Relaxed structures: P42/nmc ZrO2(001) on Fd-3m MgSc2S4(110)

6 cells of ZrO2(001) on 1 of MgSc2S4(110), with [100] along [1-10]; the film is strained by +4.6% and −1.4% in the plane and −0.3% along its normal. The learned potential PET-MAD placed the film on the substrate, for up to three pairs of terminations. DFT then relaxed up to 6 Å on each side of the interface, with the rest of the substrate held and the rest of the film rigid, and the same atoms of each slab alone.

The interface (10 Mg, 84 O, 40 S, 20 Sc and 42 Zr atoms), relaxed in r2SCAN+rVV10:
196
Lattice="7.5195 0 0 0 10.6342 0 0 0 50.4" pbc="T T F"
S 3.776 6.367 6.654
S 3.757 1.553 6.99
Sc 3.76 4.106 7.174
Mg 3.76 7.926 8.484
S 1.801 9.395 8.73
S 5.714 9.401 8.735
Sc 2.06 1.17 8.832
Sc 5.458 1.175 8.832
S 1.918 3.827 8.786
S 5.599 3.829 8.792
Mg -0.001 5.178 9.058
S 0.001 1.29 10.384
Sc 0 9.346 10.497
S 3.757 1.477 10.604
Sc 3.76 4.069 10.684
S 3.759 6.582 10.706
S 7.518 6.778 10.744
Mg 3.76 0 12.494
Mg 0 2.659 12.494
S 1.991 4.066 12.494
S 5.529 4.066 12.494
Sc 1.88 6.646 12.494
Sc 5.64 6.646 12.494
S 1.769 9.226 12.494
S 5.751 9.226 12.494
S 3.76 6.568 14.263
S 0 6.725 14.263
Sc 3.76 3.988 14.374
Sc 0 9.305 14.374
S 0 1.251 14.485
S 3.76 1.408 14.485
Sc 1.88 1.329 16.254
Sc 5.64 1.329 16.254
S 1.991 3.909 16.254
S 5.529 3.909 16.254
Mg 0 5.317 16.254
Mg 3.76 7.976 16.254
S 1.769 9.383 16.254
S 5.751 9.383 16.254
S 0 1.251 18.023
S 3.76 1.408 18.023
Sc 3.76 3.988 18.134
Sc 0 9.305 18.134
S 3.76 6.568 18.245
S 0 6.725 18.245
S 1.95 4.04 19.894
S 5.577 4.059 19.909
Sc 1.859 6.641 20.047
Sc 5.633 6.672 20.025
S 5.749 9.241 19.974
Mg 3.731 10.609 20.027
Mg 7.51 2.58 20.079
S 1.735 9.214 20.094
Sc 3.785 3.744 21.608
S 7.486 6.736 21.773
S 3.76 6.43 21.851
Sc 7.446 9.312 21.963
S 3.479 1.3 22.085
S 7.291 1.283 22.144
S 1.753 4.008 23.265
S 5.487 9.109 23.455
S 5.505 3.908 23.62
Sc 5.372 0.953 23.766
Sc 1.562 1.678 24.047
Mg 7.405 5.466 23.965
Mg 3.31 8.696 24.109
S 1.289 9.9 24.138
Sc 3.543 5.325 24.23
S 1.723 6.934 24.812
S 3.68 2.025 25.468
O 5.964 0.445 25.634
O 0.637 2.123 25.934
O 7.244 5.261 26.028
O 3.587 9.007 26.052
O 3.743 5.329 26.208
O 7.187 8.637 26.278
Zr 1.523 8.908 26.787
Zr 5.404 9.281 26.864
Zr 6.399 1.834 26.979
Zr 1.574 5.517 26.956
Zr 5.529 5.431 27.161
Zr 2.19 1.946 27.349
O 1.756 0.049 27.816
O 5.499 7.327 27.821
O 5.622 3.503 27.905
O 1.941 7.192 27.951
O 2.01 3.86 28.063
O 5.895 0.273 28.186
O 0.337 1.973 28.663
O 0.095 5.483 28.67
O 4.08 9.148 28.719
O 3.708 1.861 28.804
O 0.291 8.948 28.788
O 4.218 5.449 28.857
Zr 0.568 0.078 29.7
Zr 4.352 3.657 29.742
Zr 0.621 7.236 29.747
Zr 4.389 7.338 29.658
Zr 4.395 0.163 29.796
Zr 0.616 3.746 29.779
O 2.417 0.118 30.66
O 2.459 3.71 30.706
O 6.219 3.66 30.651
O 2.491 7.229 30.653
O 6.204 7.247 30.651
O 6.26 0.152 30.752
O 4.368 1.913 31.297
O 0.609 1.971 31.275
O 0.6 5.459 31.259
O 0.601 8.967 31.309
O 4.364 9.043 31.287
O 4.368 5.395 31.357
Zr 2.483 1.923 32.264
Zr 6.243 1.923 32.264
Zr 2.483 5.467 32.264
Zr 6.243 5.467 32.264
Zr 2.483 9.012 32.264
Zr 6.243 9.012 32.264
O 2.484 0.15 33.322
O 6.244 0.15 33.322
O 2.484 3.695 33.322
O 6.244 3.695 33.322
O 2.484 7.24 33.322
O 6.244 7.24 33.322
O 0.604 1.923 33.846
O 4.364 1.923 33.846
O 0.604 5.468 33.846
O 4.364 5.468 33.846
O 0.604 9.012 33.846
O 4.364 9.012 33.846
Zr 0.603 0.15 34.904
Zr 4.363 0.15 34.904
Zr 0.603 3.695 34.904
Zr 4.363 3.695 34.904
Zr 0.603 7.24 34.904
Zr 4.363 7.24 34.904
O 2.483 0.15 35.895
O 6.243 0.15 35.895
O 2.483 3.695 35.895
O 6.243 3.695 35.895
O 2.483 7.24 35.895
O 6.243 7.24 35.895
O 0.603 1.923 36.459
O 4.363 1.923 36.459
O 0.603 5.468 36.459
O 4.363 5.468 36.459
O 0.603 9.012 36.459
O 4.363 9.012 36.459
Zr 2.483 1.923 37.451
Zr 6.243 1.923 37.451
Zr 2.483 5.467 37.451
Zr 6.243 5.467 37.451
Zr 2.483 9.012 37.451
Zr 6.243 9.012 37.451
O 2.065 0.15 38.43
O 5.825 0.15 38.43
O 2.065 3.695 38.43
O 5.825 3.695 38.43
O 2.065 7.24 38.43
O 5.825 7.24 38.43
O 3.642 1.923 39.287
O 7.401 1.923 39.287
O 3.642 5.468 39.287
O 7.401 5.468 39.287
O 3.642 9.012 39.287
O 7.401 9.012 39.287
Zr 3.24 0.151 40.262
Zr 7 0.151 40.262
Zr 3.24 3.695 40.262
Zr 7 3.695 40.262
Zr 3.24 7.24 40.262
Zr 7 7.24 40.262
O 1.399 0.153 41.123
O 5.159 0.153 41.123
O 1.399 3.698 41.123
O 5.159 3.698 41.123
O 1.399 7.243 41.123
O 5.159 7.243 41.123
O 3.263 1.918 41.933
O 7.022 1.918 41.933
O 3.263 5.463 41.933
O 7.022 5.463 41.933
O 3.263 9.008 41.933
O 7.022 9.008 41.933
Zr 1.382 1.905 42.779
Zr 5.141 1.905 42.779
Zr 1.382 5.45 42.779
Zr 5.141 5.45 42.779
Zr 1.382 8.995 42.779
Zr 5.141 8.995 42.779
O 1.378 0.138 43.748
O 5.138 0.138 43.748
O 1.378 3.683 43.748
O 5.138 3.683 43.748
O 1.378 7.228 43.748
O 5.138 7.228 43.748

The strained slab of P42/nmc ZrO2(001) alone (84 O and 42 Zr atoms), relaxed in r2SCAN+rVV10:
126
Lattice="7.5195 0 0 0 10.6342 0 0 0 30.72" pbc="T T F"
O 3.272 5.271 6.544
O 7.031 5.271 6.543
O 3.273 9.198 6.543
O 7.033 9.199 6.544
O 0.522 1.919 6.615
O 4.281 1.918 6.615
Zr 1.328 5.36 7.363
Zr 5.088 5.36 7.363
Zr 1.33 9.109 7.364
Zr 5.089 9.109 7.363
Zr 2.477 1.918 7.481
Zr 6.236 1.918 7.481
O 1.621 7.234 8.114
O 5.381 7.234 8.114
O 1.841 0.191 8.386
O 5.601 0.191 8.387
O 1.841 3.645 8.387
O 5.601 3.645 8.387
O 0.252 5.434 9.221
O 4.012 5.434 9.221
O 0.253 9.036 9.221
O 4.013 9.036 9.221
O 3.706 1.918 9.287
O 7.466 1.918 9.287
Zr 0.633 7.235 10.143
Zr 4.392 7.234 10.143
Zr 0.607 0.169 10.198
Zr 4.367 0.168 10.198
Zr 0.607 3.667 10.198
Zr 4.366 3.666 10.198
O 2.483 7.236 11.039
O 6.242 7.236 11.039
O 2.462 0.129 11.143
O 6.223 0.129 11.143
O 2.463 3.708 11.144
O 6.222 3.708 11.144
O 0.632 1.919 11.738
O 4.391 1.918 11.738
O 0.617 5.486 11.745
O 4.377 5.486 11.745
O 0.617 8.986 11.745
O 4.377 8.987 11.745
Zr 2.5 1.917 12.703
Zr 6.26 1.917 12.703
Zr 2.5 5.462 12.703
Zr 6.26 5.462 12.703
Zr 2.5 9.006 12.703
Zr 6.26 9.006 12.703
O 2.5 0.145 13.76
O 6.26 0.145 13.76
O 2.5 3.689 13.76
O 6.26 3.689 13.76
O 2.5 7.234 13.76
O 6.26 7.234 13.76
O 0.62 1.917 14.285
O 4.38 1.917 14.285
O 0.62 5.462 14.285
O 4.38 5.462 14.285
O 0.62 9.007 14.285
O 4.38 9.007 14.285
Zr 0.62 0.145 15.343
Zr 4.38 0.145 15.343
Zr 0.62 3.689 15.343
Zr 4.38 3.689 15.343
Zr 0.62 7.234 15.343
Zr 4.38 7.234 15.343
O 2.5 0.145 16.333
O 6.26 0.145 16.333
O 2.5 3.689 16.333
O 6.26 3.689 16.333
O 2.5 7.234 16.333
O 6.26 7.234 16.333
O 0.62 1.917 16.897
O 4.38 1.917 16.897
O 0.62 5.462 16.897
O 4.38 5.462 16.897
O 0.62 9.007 16.897
O 4.38 9.007 16.897
Zr 2.5 1.917 17.889
Zr 6.26 1.917 17.889
Zr 2.5 5.462 17.889
Zr 6.26 5.462 17.889
Zr 2.5 9.006 17.889
Zr 6.26 9.006 17.889
O 2.082 0.145 18.868
O 5.842 0.145 18.868
O 2.082 3.69 18.868
O 5.842 3.69 18.868
O 2.082 7.234 18.868
O 5.842 7.234 18.868
O 3.658 1.917 19.726
O 7.418 1.917 19.726
O 3.658 5.462 19.726
O 7.418 5.462 19.726
O 3.658 9.007 19.726
O 7.418 9.007 19.726
Zr 3.257 0.145 20.7
Zr 7.017 0.145 20.7
Zr 3.257 3.69 20.7
Zr 7.017 3.69 20.7
Zr 3.257 7.235 20.7
Zr 7.017 7.235 20.7
O 1.416 0.148 21.561
O 5.175 0.148 21.561
O 1.416 3.692 21.561
O 5.175 3.692 21.561
O 1.416 7.237 21.561
O 5.175 7.237 21.561
O 3.279 1.913 22.371
O 7.039 1.913 22.371
O 3.279 5.457 22.371
O 7.039 5.457 22.371
O 3.279 9.002 22.371
O 7.039 9.002 22.371
Zr 1.398 1.9 23.218
Zr 5.158 1.9 23.218
Zr 1.398 5.444 23.218
Zr 5.158 5.444 23.218
Zr 1.398 8.989 23.218
Zr 5.158 8.989 23.218
O 1.395 0.133 24.187
O 5.154 0.133 24.187
O 1.395 3.678 24.187
O 5.154 3.678 24.187
O 1.395 7.222 24.187
O 5.154 7.222 24.187
